Relaxed structures from a DFT study of an N vacancy near the interface of Si3N4 on the polar faces of Al0.25Ga0.75N

They can include metastable forms and reference structures, such as a clean host or a free molecule. Learned potentials proposed many of the starting structures, and made any amorphous part.

A periodic cell (Al20Ga55H21N145Si50, charge +1), relaxed in r2SCAN:
291
Lattice="11.4786 0 0 -0.4415 11.4701 0 -0.3003 -0.2072 23.7841" pbc="T T T"
N 10.247 1.178 0.5
N 0.05 6.547 0.603
N 9.187 4.366 0.715
N 7.039 1.943 0.752
N 3.873 2.645 0.814
N 6.083 4.963 0.76
N 10.596 9.632 0.833
N 0.787 3.463 0.869
N 3.12 5.76 0.931
N 8.32 7.322 0.902
N 5.263 7.999 0.922
N 2.148 8.855 0.869
N 7.502 10.378 0.872
N 4.363 11.117 0.906
N 1.686 0.372 0.963
Ga 8.775 2.467 1.272
Al 9.282 10.922 1.301
Ga 6.621 0.249 1.432
Al 0.445 1.628 1.39
Ga 5.721 3.127 1.407
Ga 10.974 4.808 1.441
Al 4.776 6.235 1.45
Ga 1.816 7.004 1.392
Ga 10.16 7.812 1.35
Al 0.867 10.142 1.428
Ga 3.371 0.889 1.537
Ga 2.617 4.055 1.456
Ga 7.833 5.526 1.455
Ga 7.003 8.607 1.498
Ga 3.927 9.284 1.509
N 9.235 10.907 3.213
N 0.378 1.715 3.29
N 8.804 2.485 3.262
N 10.978 4.802 3.337
N 10.11 7.805 3.296
N 0.873 10.045 3.335
N 6.568 0.174 3.365
N 3.504 0.934 3.443
N 5.681 3.28 3.353
N 2.598 4.021 3.401
N 7.83 5.514 3.368
N 4.837 6.294 3.369
N 1.75 7.076 3.379
N 6.966 8.591 3.411
N 3.912 9.295 3.433
Ga 10.109 1.207 3.945
Al 3.056 5.797 3.932
Ga 10.555 9.617 3.926
Ga 1.692 0.406 3.955
Ga 7.018 1.981 3.951
Ga 3.923 2.736 4.016
Ga 0.826 3.482 3.979
Ga 9.21 4.258 3.966
Al 6.096 5.023 3.977
Ga -0.022 6.575 3.996
Ga 8.335 7.315 3.97
Al 5.235 8.05 4.002
Al 2.151 8.825 4.001
Ga 7.478 10.397 3.973
Ga 4.376 11.112 4.036
N 3.003 5.82 5.849
N 1.697 0.44 5.909
N 10.098 1.207 5.892
N 6.993 1.937 5.91
N 3.905 2.737 5.945
N 0.781 3.526 5.924
N 9.252 4.28 5.908
N 6.111 5.018 5.858
N -0.032 6.537 5.939
N 8.333 7.337 5.901
N 5.204 8.107 5.881
N 2.17 8.83 5.897
N 10.534 9.631 5.873
N 7.428 10.433 5.917
N 4.384 11.112 5.981
Al 6.556 0.193 6.537
Ga 8.766 2.481 6.522
Ga 5.677 3.242 6.548
Ga 2.573 4.033 6.532
Al 10.983 4.783 6.524
Ga 7.874 5.54 6.502
Ga 4.78 6.3 6.511
Al 1.72 7.072 6.482
Ga 10.108 7.852 6.522
Ga 6.984 8.623 6.504
Al 3.904 9.348 6.509
Ga 0.83 10.121 6.543
Ga 9.213 10.897 6.543
Ga 3.465 0.944 6.561
Ga 0.384 1.722 6.559
N 6.538 0.209 8.437
N 10.98 4.779 8.417
N 7.819 5.547 8.436
N 1.71 7.076 8.364
N 6.947 8.618 8.443
N 3.925 9.326 8.395
N 3.424 0.994 8.516
N 0.407 1.7 8.52
N 8.753 2.496 8.461
N 5.63 3.276 8.502
N 2.604 3.996 8.487
N 4.824 6.307 8.466
N 10.087 7.897 8.459
N 0.834 10.181 8.505
N 9.203 10.908 8.49
Ga 9.189 4.308 9.036
Ga -0.06 6.594 9.014
Ga 8.304 7.35 9.027
Al 5.223 8.085 9.008
Al 1.71 0.453 9.136
Ga 10.084 1.228 9.105
Ga 6.979 1.99 9.099
Al 3.893 2.749 9.101
Ga 0.831 3.514 9.131
Al 6.101 5.029 9.053
Ga 3.015 5.809 9.073
Ga 2.149 8.843 9.063
Ga 7.422 10.399 9.085
Ga 4.31 11.131 9.059
Ga 10.545 9.674 9.165
N 6.11 5.013 10.949
N -0.065 6.646 10.935
N 8.315 7.381 10.941
N 5.207 8.098 10.886
N 1.669 0.471 11.039
N 3.889 2.77 11.001
N 9.172 4.32 10.961
N 2.948 5.853 11.015
N 2.166 8.797 11.009
N 4.262 11.062 11.003
N 10.059 1.295 11.052
N 7.031 1.987 11.075
N 0.799 3.506 11.133
N 7.418 10.412 11.051
N 10.529 9.739 11.173
Ga 10.944 4.875 11.532
Ga 4.765 6.304 11.532
Al 3.907 9.275 11.537
Ga 6.459 0.172 11.601
Al 0.347 1.71 11.638
Al 8.782 2.583 11.581
Ga 5.655 3.24 11.611
Ga 7.838 5.623 11.605
Al 1.63 7.077 11.611
Ga 10.06 7.904 11.626
Ga 6.96 8.602 11.576
Ga 3.448 0.967 11.698
Ga 0.915 10.129 11.748
Ga 9.129 11.018 11.72
Ga 2.59 4.073 11.756
H 0.245 1.501 13.219
H 3.635 1.119 13.267
N 8.983 2.949 13.386
N 4.99 6.193 13.429
N 6.147 0.073 13.454
N 10.76 5.243 13.462
N 8.031 5.768 13.539
N 1.321 7.197 13.473
N 9.913 7.848 13.54
N 6.937 8.336 13.482
N 4.034 8.755 13.467
N 2.938 4.355 13.627
N 1.555 9.912 13.588
N 5.594 3.208 13.741
N 9.063 -0.019 13.836
H 6.563 3.513 13.91
H -0.038 4.583 13.876
H 4.207 9.698 13.853
Si 9.138 4.576 13.954
Si -0.261 6.886 14.118
Si 8.313 7.429 14.059
Si 5.43 7.7 14.06
Si 2.331 8.411 14.132
Si 4.532 4.751 14.173
H 0.469 2.686 14.284
H 9.354 10.913 14.323
Si 5.724 1.444 14.449
Si 6.993 11.2 14.533
Si 8.923 1.724 14.563
N 0.562 3.445 14.972
Si 1.131 10.713 14.976
Si 2.164 3.986 15.089
N 7.346 1.427 15.174
N 1.54 0.913 15.344
N 9.219 4.287 15.62
N 3.386 2.861 15.683
N -0.479 10.525 15.651
N 4.73 0.669 15.759
N 10.177 1.808 15.762
N 5.54 7.78 15.788
N 8.325 7.85 15.793
N 2.673 8.167 15.827
N 4.674 4.992 15.896
N -0.406 6.848 15.891
N 6.617 10.279 15.912
Si 10.662 3.457 16.031
Si 3.055 1.289 16.058
Si -0.045 0.746 16.164
H 9.036 5.056 16.253
N 1.934 5.307 16.255
Si 6.907 8.636 16.418
Si 2.433 9.725 16.612
H 6.662 2.374 16.703
Si 4.612 3.493 16.72
Si 9.733 7.6 16.739
Si 4.165 8.036 16.758
Si 5.217 10.99 16.759
Si 3.418 5.446 17.05
Si 0.515 5.837 17.039
N 4.093 9.751 17.147
Si -0.29 10.17 17.319
N 5.962 2.725 17.376
N -0.383 4.226 17.483
N 2.606 1.379 17.702
N 10.094 8.979 17.738
H 6.82 6.13 17.804
N 11.216 0.303 17.88
N 1.32 9.938 17.89
N 9.427 6.436 17.955
N 3.937 6.764 17.961
H 2.074 0.616 18.087
N 3.598 4.02 18.052
N 6.543 0.225 18.21
N 6.812 8.86 18.174
H 8.96 2.106 18.269
N 0.678 6.829 18.526
Si 7.964 6.08 18.73
Si 5.988 1.755 18.794
Si 2.848 2.671 18.752
Si 10.089 3.883 18.93
N 9.653 2.201 19.015
Si 7.009 10.414 18.958
Si 10.647 6.447 19.221
N 8.426 4.519 19.276
Si 10.362 0.67 19.354
Si 9.946 9.197 19.416
Si 4.245 6.142 19.646
Si 1.465 10.09 19.604
N 8.789 10.66 19.586
N 4.263 1.962 19.652
Si 6.403 8.175 19.837
N 1.615 2.955 19.925
N -0.434 4.904 19.942
N 4.101 10.561 19.905
N 5.439 4.811 20.018
Si 1.602 7.176 20.075
N 2.308 8.694 20.115
N -0.179 9.952 20.079
N 6.593 2.52 20.202
N 2.573 5.745 20.212
N 7.521 6.931 20.215
N 4.839 7.676 20.25
N 9.982 7.681 20.153
N 2.155 0.226 20.303
Si 7.172 4.132 20.343
Si 3.853 0.412 20.504
Si 1.235 4.566 20.519
N 6.637 9.761 20.514
Si 5.015 3.229 20.6
Si 3.884 9.099 20.701
Si 1.2 1.499 20.922
H -0.369 10.474 20.927
N 11.027 0.951 21.02
Si 8.842 7.341 21.349
Si 8.068 10.202 21.322
N 0.662 7.261 21.605
H 0.247 8.188 21.589
N 8.527 0.327 22.006
N 7.345 4.323 22.082
N 8.677 8.86 22.112
N 4.054 0.774 22.223
N 4.523 3.46 22.212
N 0.822 4.746 22.222
N 9.565 5.964 22.258
Si 9.899 1.298 22.433
N 1.686 2.174 22.438
N 10.145 3.037 22.423
H 5.326 6.018 22.371
N 3.95 9.295 22.398
H 7.692 0.615 22.519
Si -0.161 6.13 22.601
Si 8.962 4.367 22.74
Si 5.73 4.672 22.8
Si 3.423 2.269 22.89
Si 0.416 3.285 22.937
Si 3.891 10.781 23.01
H 1.969 8.619 23.636
H 10.212 9.376 23.592
H 7.156 10.052 23.646
H 7.983 7.177 23.672
H 4.866 7.925 23.689

A periodic cell (Al20Ga55H21N145Si50, charge +2, net moment 1 μB), relaxed in r2SCAN:
291
Lattice="11.4786 0 0 -0.4415 11.4701 0 -0.3003 -0.2072 23.7841" pbc="T T T"
N 10.258 1.172 0.493
N 0.065 6.545 0.59
N 7.048 1.937 0.741
N 9.199 4.363 0.71
N 3.884 2.639 0.809
N 6.094 4.959 0.761
N 10.607 9.628 0.828
N 1.699 0.367 0.946
N 0.802 3.456 0.858
N 3.133 5.758 0.918
N 8.331 7.32 0.9
N 5.273 7.996 0.926
N 2.16 8.852 0.87
N 7.511 10.373 0.873
N 4.371 11.114 0.921
Ga 8.781 2.467 1.277
Al 9.292 10.916 1.305
Ga 6.64 0.248 1.444
Al 0.457 1.622 1.388
Ga 5.735 3.122 1.413
Ga 10.988 4.804 1.437
Ga 1.827 6.998 1.396
Ga 10.171 7.808 1.351
Al 0.877 10.14 1.432
Ga 2.627 4.057 1.459
Ga 7.846 5.524 1.459
Al 4.784 6.229 1.457
Ga 7.015 8.602 1.507
Ga 3.935 9.273 1.529
Ga 3.372 0.892 1.552
N 9.244 10.904 3.212
N 0.388 1.711 3.285
N 8.812 2.483 3.259
N 10.988 4.799 3.331
N 10.119 7.803 3.293
N 0.882 10.046 3.334
N 6.576 0.173 3.368
N 3.509 0.933 3.448
N 5.69 3.277 3.353
N 2.606 4.02 3.398
N 7.839 5.512 3.367
N 4.843 6.291 3.371
N 1.759 7.074 3.377
N 6.974 8.589 3.415
N 3.92 9.293 3.441
Ga 10.117 1.205 3.947
Al 3.063 5.795 3.941
Ga 10.563 9.615 3.93
Ga 1.698 0.405 3.967
Ga 7.026 1.98 3.96
Ga 3.931 2.737 4.022
Ga 0.834 3.48 3.981
Ga 9.219 4.256 3.968
Al 6.104 5.021 3.981
Ga -0.014 6.572 3.998
Ga 8.344 7.313 3.974
Al 5.243 8.046 4.011
Al 2.156 8.823 4.007
Ga 7.487 10.394 3.98
Ga 4.384 11.112 4.044
N 1.702 0.44 5.913
N 10.104 1.207 5.892
N 6.999 1.937 5.913
N 3.91 2.737 5.947
N 0.786 3.525 5.923
N 9.258 4.279 5.907
N 6.116 5.017 5.86
N 3.008 5.82 5.852
N -0.027 6.537 5.938
N 8.339 7.337 5.902
N 5.209 8.107 5.886
N 2.174 8.83 5.899
N 10.539 9.63 5.874
N 7.434 10.432 5.92
N 4.389 11.112 5.984
Al 6.562 0.193 6.541
Ga 8.772 2.481 6.525
Ga 2.576 4.033 6.537
Al 10.988 4.782 6.526
Ga 7.879 5.54 6.505
Ga 4.785 6.3 6.515
Al 1.724 7.072 6.487
Ga 10.113 7.851 6.525
Ga 6.989 8.622 6.508
Al 3.908 9.347 6.514
Ga 0.834 10.12 6.548
Ga 9.219 10.897 6.545
Ga 3.469 0.945 6.566
Ga 0.388 1.723 6.563
Ga 5.683 3.242 6.553
N 6.541 0.21 8.44
N 10.982 4.781 8.419
N 7.822 5.549 8.438
N 1.712 7.078 8.368
N 6.949 8.619 8.445
N 3.926 9.327 8.399
N 3.426 0.996 8.519
N 0.409 1.701 8.523
N 8.756 2.497 8.463
N 5.633 3.277 8.505
N 2.606 3.998 8.489
N 4.825 6.309 8.469
N 10.09 7.898 8.462
N 0.836 10.184 8.509
N 9.206 10.91 8.492
Ga 9.192 4.309 9.037
Ga -0.058 6.596 9.017
Ga 8.306 7.352 9.029
Al 5.225 8.087 9.009
Al 1.713 0.456 9.139
Ga 10.086 1.23 9.107
Ga 6.982 1.991 9.1
Al 3.895 2.751 9.102
Ga 0.832 3.516 9.133
Al 6.103 5.031 9.054
Ga 3.016 5.81 9.074
Ga 2.15 8.845 9.065
Ga 7.424 10.399 9.085
Ga 4.311 11.133 9.059
Ga 10.547 9.675 9.165
N -0.067 6.65 10.939
N 8.313 7.385 10.945
N 5.207 8.102 10.889
N 1.672 0.477 11.047
N 3.889 2.773 11.003
N 9.171 4.322 10.964
N 6.108 5.017 10.951
N 2.947 5.856 11.018
N 2.164 8.801 11.014
N 4.261 11.065 11.004
N 10.06 1.298 11.056
N 7.031 1.988 11.078
N 0.797 3.51 11.136
N 7.418 10.414 11.052
N 10.53 9.742 11.176
Ga 10.942 4.878 11.53
Ga 4.764 6.307 11.529
Al 3.906 9.279 11.532
Ga 6.459 0.172 11.597
Al 0.347 1.715 11.641
Al 8.781 2.585 11.582
Ga 5.656 3.244 11.605
Ga 7.837 5.626 11.601
Al 1.628 7.08 11.611
Ga 10.058 7.909 11.626
Ga 6.958 8.605 11.577
Ga 3.454 0.972 11.697
Ga 0.913 10.135 11.746
Ga 9.129 11.019 11.713
Ga 2.588 4.076 11.751
H 0.244 1.508 13.225
H 3.67 1.134 13.272
N 8.975 2.953 13.39
N 4.983 6.2 13.431
N 6.136 0.063 13.451
N 10.753 5.25 13.463
N 8.022 5.773 13.538
N 1.317 7.204 13.479
N 9.905 7.855 13.543
N 6.928 8.345 13.489
N 4.026 8.761 13.469
N 2.934 4.355 13.627
N 1.55 9.921 13.596
N 5.586 3.211 13.742
N 9.049 -0.014 13.844
H 4.203 9.708 13.844
H 6.556 3.51 13.914
H -0.044 4.591 13.873
Si 9.13 4.582 13.951
Si -0.268 6.893 14.113
Si 8.304 7.431 14.053
Si 5.418 7.708 14.058
Si 2.326 8.421 14.127
Si 4.527 4.755 14.165
H 0.459 2.693 14.275
H 9.343 10.917 14.324
Si 5.703 1.44 14.429
Si 6.981 11.201 14.533
Si 8.905 1.727 14.562
N 0.555 3.445 14.972
Si 1.11 10.718 14.978
Si 2.157 3.987 15.083
N 7.325 1.429 15.172
N 1.524 0.916 15.358
N 9.211 4.296 15.62
N -0.507 10.533 15.643
N 3.377 2.86 15.688
N 4.713 0.66 15.753
N 10.157 1.815 15.771
N 5.517 7.799 15.794
N 8.309 7.846 15.794
N 2.672 8.188 15.832
N 4.67 4.995 15.892
N -0.411 6.858 15.892
N 6.597 10.282 15.919
Si 10.652 3.464 16.023
Si 3.047 1.286 16.055
Si -0.064 0.754 16.16
H 9.03 5.067 16.25
N 1.931 5.31 16.255
Si 6.896 8.637 16.413
Si 2.402 9.73 16.625
H 6.656 2.362 16.669
Si 4.613 3.496 16.706
Si 9.719 7.596 16.733
Si 4.151 8.047 16.77
Si 5.197 10.993 16.754
Si 3.416 5.446 17.041
Si 0.508 5.842 17.029
N 4.058 9.768 17.214
Si -0.336 10.167 17.302
N 5.97 2.729 17.353
N -0.386 4.231 17.477
N 2.62 1.352 17.71
N 10.051 8.983 17.739
H 6.817 6.131 17.797
N 11.203 0.3 17.884
N 1.264 9.906 17.894
N 9.426 6.435 17.954
N 3.93 6.763 17.963
H 1.998 0.641 18.057
N 3.607 4.018 18.052
N 6.529 0.229 18.208
H 8.992 2.108 18.224
N 6.798 8.863 18.178
N 0.674 6.84 18.523
Si 2.852 2.666 18.737
Si 7.961 6.08 18.724
Si 6.014 1.775 18.771
Si 10.089 3.888 18.921
Si 7.002 10.422 18.944
N 9.645 2.206 19.005
Si 10.644 6.445 19.22
N 8.429 4.525 19.276
Si 10.347 0.679 19.35
Si 9.9 9.188 19.417
Si 4.244 6.114 19.632
Si 1.366 10.064 19.597
N 8.76 10.665 19.585
N 4.27 1.95 19.655
Si 6.395 8.176 19.83
N 1.619 2.937 19.911
N -0.428 4.901 19.933
N 5.445 4.805 20.009
Si 1.606 7.175 20.045
N 4.207 10.539 19.963
N 2.316 8.727 20.092
N -0.233 9.937 20.115
N 6.601 2.521 20.192
N 2.574 5.743 20.198
N 7.511 6.935 20.209
N 9.972 7.673 20.152
N 2.185 0.173 20.288
Si 7.183 4.133 20.345
N 4.833 7.654 20.255
Si 3.855 0.442 20.528
Si 1.234 4.557 20.509
N 6.59 9.785 20.51
Si 5.025 3.229 20.596
Si 3.877 9.022 20.741
Si 1.213 1.483 20.907
N 11.04 0.942 21.007
H -0.42 10.466 20.959
Si 8.833 7.334 21.349
Si 8.041 10.218 21.324
N 0.676 7.265 21.58
H 0.239 8.182 21.566
N 8.523 0.34 22.004
N 7.355 4.321 22.079
N 8.646 8.864 22.086
N 4.082 0.766 22.219
N 4.535 3.454 22.206
N 0.835 4.74 22.211
N 9.574 5.964 22.25
Si 9.906 1.296 22.443
N 1.705 2.16 22.419
N 10.158 3.032 22.413
H 5.335 6.008 22.365
N 3.963 9.316 22.395
H 7.705 0.63 22.547
Si -0.145 6.13 22.591
Si 8.974 4.364 22.74
Si 5.743 4.667 22.807
Si 3.434 2.277 22.893
Si 0.429 3.278 22.93
Si 3.889 10.785 23.042
H 1.971 8.612 23.637
H 10.234 9.379 23.588
H 7.165 10.045 23.647
H 7.987 7.173 23.671
H 4.887 7.905 23.694

A periodic cell (Al20Ga55H21N145Si50, charge +2, net moment 1 μB), relaxed in r2SCAN:
291
Lattice="11.4786 0 0 -0.4415 11.4701 0 -0.3003 -0.2072 23.7841" pbc="T T T"
H 7.339 10.387 0.064
N 10.225 1.202 0.478
N 0.068 6.641 0.52
N 6.999 1.936 0.741
N 9.182 4.411 0.688
N 6.082 5.003 0.741
N 3.851 2.716 0.825
N 2.181 8.936 0.83
N 10.61 9.688 0.826
N 0.765 3.536 0.851
N 3.124 5.819 0.906
N 8.328 7.37 0.911
N 5.281 8.057 0.916
N 4.421 11.18 0.928
N 1.678 0.436 0.961
N 7.533 10.43 1.051
Ga 8.768 2.503 1.245
Ga 10.169 7.865 1.334
Al 0.434 1.691 1.374
Ga 5.708 3.176 1.411
Ga 10.968 4.89 1.41
Ga 7.838 5.575 1.441
Ga 1.821 7.07 1.362
Al 0.882 10.206 1.43
Al 9.315 10.971 1.351
Ga 3.365 0.936 1.523
Ga 2.593 4.126 1.463
Al 4.776 6.276 1.452
Ga 3.947 9.349 1.506
Ga 6.681 0.299 1.619
Ga 7.029 8.633 1.564
N 8.797 2.521 3.242
N 0.376 1.767 3.28
N 10.98 4.859 3.313
N 10.124 7.854 3.287
N 0.89 10.093 3.332
N 9.262 10.947 3.256
N 3.51 0.975 3.433
N 5.686 3.322 3.352
N 2.597 4.073 3.4
N 7.834 5.556 3.357
N 4.839 6.34 3.364
N 1.759 7.129 3.355
N 3.925 9.342 3.421
N 6.579 0.224 3.488
N 6.974 8.625 3.462
Al 3.057 5.846 3.937
Ga 10.58 9.654 3.949
Ga 1.694 0.457 3.958
Ga 10.117 1.257 3.962
Ga 7.026 2.05 4.003
Ga 3.92 2.779 4.018
Ga 0.822 3.533 3.976
Ga 9.216 4.3 3.953
Al 6.101 5.07 3.979
Ga -0.011 6.624 3.994
Ga 8.356 7.347 3.985
Al 5.238 8.09 4.024
Al 2.16 8.869 4.004
Ga 7.509 10.424 4.031
Ga 4.361 11.155 4.077
N 1.703 0.475 5.915
N 10.107 1.244 5.906
N 7.001 1.981 5.942
N 3.908 2.77 5.947
N 0.786 3.558 5.923
N 9.262 4.311 5.897
N 6.115 5.055 5.858
N 3.008 5.86 5.852
N -0.018 6.573 5.938
N 8.349 7.37 5.913
N 5.204 8.144 5.897
N 2.179 8.866 5.901
N 10.554 9.663 5.892
N 7.444 10.462 5.959
N 4.38 11.144 6.011
Ga 8.779 2.517 6.54
Ga 2.576 4.07 6.537
Al 10.992 4.818 6.524
Ga 7.883 5.57 6.503
Ga 4.783 6.335 6.525
Al 1.729 7.111 6.499
Ga 10.125 7.885 6.542
Ga 6.99 8.647 6.523
Al 3.904 9.377 6.54
Al 6.562 0.225 6.556
Ga 3.463 0.982 6.585
Ga 0.394 1.754 6.577
Ga 5.677 3.282 6.562
Ga 0.846 10.156 6.57
Ga 9.234 10.929 6.567
N 10.991 4.806 8.417
N 7.829 5.57 8.432
N 1.725 7.113 8.383
N 3.924 9.345 8.424
N 6.54 0.229 8.452
N 3.426 1.019 8.544
N 0.421 1.714 8.543
N 8.761 2.516 8.473
N 5.633 3.3 8.509
N 2.611 4.022 8.491
N 4.829 6.333 8.478
N 10.107 7.926 8.479
N 6.949 8.637 8.458
N 0.851 10.209 8.539
N 9.22 10.929 8.509
Ga 9.199 4.33 9.033
Ga -0.041 6.618 9.03
Ga 8.317 7.374 9.024
Al 5.224 8.108 9.035
Ga 10.091 1.249 9.126
Ga 6.981 2.01 9.108
Al 3.898 2.777 9.113
Ga 0.838 3.534 9.136
Al 6.109 5.052 9.053
Ga 3.019 5.833 9.087
Ga 2.156 8.87 9.119
Ga 7.434 10.42 9.091
Ga 4.313 11.148 9.074
Al 1.721 0.471 9.185
Ga 10.563 9.705 9.202
N 6.121 5.025 10.94
N 8.334 7.402 10.933
N 5.205 8.114 10.918
N 3.896 2.787 11.017
N 9.179 4.331 10.951
N 2.955 5.859 11.03
N -0.032 6.659 10.951
N 7.429 10.424 11.048
N 4.257 11.067 11.02
N 1.696 0.478 11.128
N 10.063 1.309 11.067
N 7.026 1.989 11.079
N 0.803 3.512 11.131
N 2.173 8.818 11.081
N 10.555 9.771 11.22
Ga 10.95 4.882 11.519
Ga 4.774 6.301 11.533
Ga 6.468 0.169 11.602
Al 8.774 2.595 11.572
Ga 5.67 3.26 11.633
Ga 7.849 5.641 11.579
Ga 10.086 7.919 11.612
Ga 6.975 8.617 11.569
Al 3.917 9.283 11.61
Ga 3.493 0.994 11.684
Al 0.341 1.729 11.664
Al 1.656 7.083 11.667
Ga 2.58 4.081 11.767
Ga 9.121 11.038 11.762
Ga 0.938 10.126 11.867
H 0.203 1.54 13.241
H 3.919 1.21 13.326
N 6.06 -0.048 13.429
N 8.908 2.966 13.375
N 10.758 5.209 13.442
N 4.981 6.155 13.427
N 8.037 5.793 13.498
N 1.367 7.151 13.538
N 9.963 7.832 13.509
N 6.955 8.328 13.467
N 2.908 4.306 13.643
N 4.029 8.71 13.559
N 5.543 3.193 13.711
N 8.964 0.012 13.814
N 1.567 9.835 13.802
H -0.052 4.543 13.857
Si 9.11 4.584 13.923
H 4.221 9.652 13.941
H 6.51 3.431 13.956
Si 8.358 7.433 14.008
Si 5.461 7.653 14.035
Si -0.241 6.84 14.098
Si 4.51 4.709 14.159
H 0.41 2.671 14.257
Si 2.359 8.335 14.301
Si 5.483 1.329 14.353
H 9.277 10.995 14.356
Si 8.776 1.737 14.536
Si 6.906 11.204 14.519
N 0.521 3.389 14.991
N 7.183 1.415 15.113
Si 2.142 3.907 15.104
Si 0.85 10.601 15.073
N 1.476 0.808 15.345
N 10.62 10.652 15.479
N 9.164 4.328 15.592
N 3.352 2.741 15.676
N 8.408 7.861 15.727
N 4.596 0.48 15.769
N 10.029 1.84 15.752
N -0.409 6.762 15.849
N 5.653 7.696 15.753
N 4.641 4.909 15.886
N 6.56 10.257 15.9
Si 10.575 3.452 15.996
N 2.768 7.987 15.997
Si -0.162 0.806 16.085
Si 2.972 1.179 16.096
H 9.024 5.125 16.197
N 1.926 5.202 16.296
Si 6.99 8.624 16.307
H 6.576 2.211 16.622
Si 4.577 3.401 16.694
Si 9.777 7.561 16.707
Si 4.331 7.914 16.75
N 1.216 9.99 16.7
Si 5.12 10.868 16.788
Si 0.457 5.712 16.989
Si 3.425 5.377 17.071
Si -0.428 10.187 17.099
N 5.926 2.617 17.33
Si 2.424 9.108 17.395
N 4.152 9.559 17.375
N 11.038 4.169 17.453
H 6.802 6.042 17.676
N 10.208 8.91 17.717
N -0.202 0.302 17.811
N 2.548 1.28 17.752
N 9.402 6.415 17.917
N 3.601 3.932 18.045
N 4.072 6.671 17.98
N 6.966 8.804 18.044
H 1.815 0.653 18.061
N 6.475 0.144 18.238
H 8.966 2.103 18.164
N 0.576 6.682 18.419
Si 7.945 5.973 18.603
Si 2.802 2.619 18.744
Si 5.981 1.717 18.777
Si 7.191 10.412 18.784
N 9.624 2.173 18.943
Si 10.061 3.852 18.897
N 2.019 8.749 19.084
N 8.387 4.446 19.206
Si 10.565 6.454 19.217
Si 10.329 0.648 19.251
N 8.832 10.685 19.314
Si 9.999 9.274 19.387
Si 6.502 8.056 19.565
N 4.235 1.935 19.671
Si 4.253 6.189 19.685
Si 1.571 7.229 19.745
N 1.576 3.003 19.905
N 10.976 4.897 19.924
N 5.421 4.837 20.028
N 2.556 5.826 20.109
N 7.508 6.814 20.086
N 9.894 7.751 20.133
N -0.122 9.978 20.141
N 6.55 2.528 20.186
Si 7.152 4.137 20.319
N 4.921 7.774 20.254
N 6.564 9.706 20.25
Si 1.669 10.02 20.29
N 3.68 10.415 20.306
N 2.102 0.337 20.391
Si 1.197 4.629 20.466
Si 3.756 0.52 20.634
Si 4.979 3.254 20.577
Si 4.894 9.437 20.816
H -0.447 10.663 20.825
Si 1.115 1.586 20.927
N 10.953 0.974 20.975
Si 8.73 7.328 21.303
H 0.172 8.217 21.329
N 0.691 7.341 21.369
Si 7.353 10.058 21.794
N 8.377 0.242 22.059
N 7.339 4.348 22.056
N 4.489 3.532 22.193
N 0.807 4.809 22.177
N 9.566 6.003 22.198
N 8.244 8.703 22.161
N 4.1 0.894 22.291
Si 9.828 1.258 22.388
N 1.649 2.251 22.437
N 10.108 3.037 22.397
H 5.348 6.078 22.363
N 5.529 10.064 22.378
H 7.602 0.773 22.474
Si -0.138 6.226 22.488
Si 8.964 4.402 22.707
Si 5.728 4.717 22.778
Si 3.372 2.383 22.91
Si 0.373 3.353 22.918
Si 4.498 11.178 23.099
H 1.913 8.73 23.589
H 10.278 9.472 23.586
H 7.969 7.319 23.686
H 5.018 7.897 23.681
